Relaxed structures: Fm-3m SrF2(111) on P-3m1 CaZn2P2(0001)

1 cell of SrF2(111) on 1 of CaZn2P2(0001), with [1-10] along [11-20]; the film is strained by −1.9% and −1.9% in the plane and +1.8% along its normal. The learned potential PET-MAD placed the film on the substrate, for up to three pairs of terminations. DFT then relaxed up to 6 Å on each side of the interface, with the rest of the substrate held and the rest of the film rigid, and the same atoms of each slab alone.

The interface (4 Ca, 12 F, 8 P, 6 Sr and 8 Zn atoms), relaxed in r2SCAN+rVV10:
38
Lattice="4.0037 0 0 -2.0019 3.4673 0 0 0 60.48" pbc="T T F"
Zn 2 1.157 7.417
P -0.003 2.312 7.773
Ca 4.003 0 9.686
P 2.002 1.155 11.456
Zn 0 2.312 12.153
Zn 2.002 1.156 13.961
P 0 2.312 14.665
Ca 0 0 16.452
P 2.002 1.156 18.238
Zn 0 2.312 18.943
Zn 2.002 1.156 20.751
P 0 2.312 21.455
Ca 0 0 23.242
P 2.002 1.156 25.028
Zn 0 2.312 25.733
Zn 2.002 1.156 27.541
P 0 2.311 28.244
Ca 2.002 3.467 30.024
P 2.001 1.154 31.879
Zn -0.001 2.31 32.341
F -0.001 2.309 34.492
Sr 2.001 1.153 35.275
F 2 3.464 36.148
F 2 1.152 37.783
Sr 2 3.463 38.655
F -0.002 2.308 39.52
F 2 3.463 41.175
Sr -0.002 2.308 42.045
F 2 1.152 42.915
F -0.002 2.308 44.57
Sr 2 1.152 45.44
F 2 3.463 46.31
F 2 1.152 47.965
Sr 1.996 3.464 48.838
F 0 2.309 49.713
F 2.002 3.46 51.337
Sr -0.002 2.304 52.217
F 2.003 1.152 53.08

The strained slab of Fm-3m SrF2(111) alone (12 F and 6 Sr atoms), relaxed in r2SCAN+rVV10:
18
Lattice="4.0037 0 0 -2.0019 3.4673 0 0 0 32" pbc="T T F"
F 0 2.302 6.662
Sr 2 1.147 7.526
F 2.001 3.459 8.407
F 2 1.148 10.029
Sr 1.998 3.46 10.905
F -0.003 2.305 11.778
F 1.999 3.461 13.434
Sr -0.003 2.305 14.304
F 1.999 1.15 15.174
F -0.003 2.305 16.829
Sr 1.999 1.149 17.699
F 1.999 3.461 18.569
F 1.999 1.149 20.224
Sr 1.995 3.461 21.096
F -0.001 2.307 21.972
F 2 3.458 23.596
Sr -0.003 2.301 24.476
F 2.002 1.149 25.338
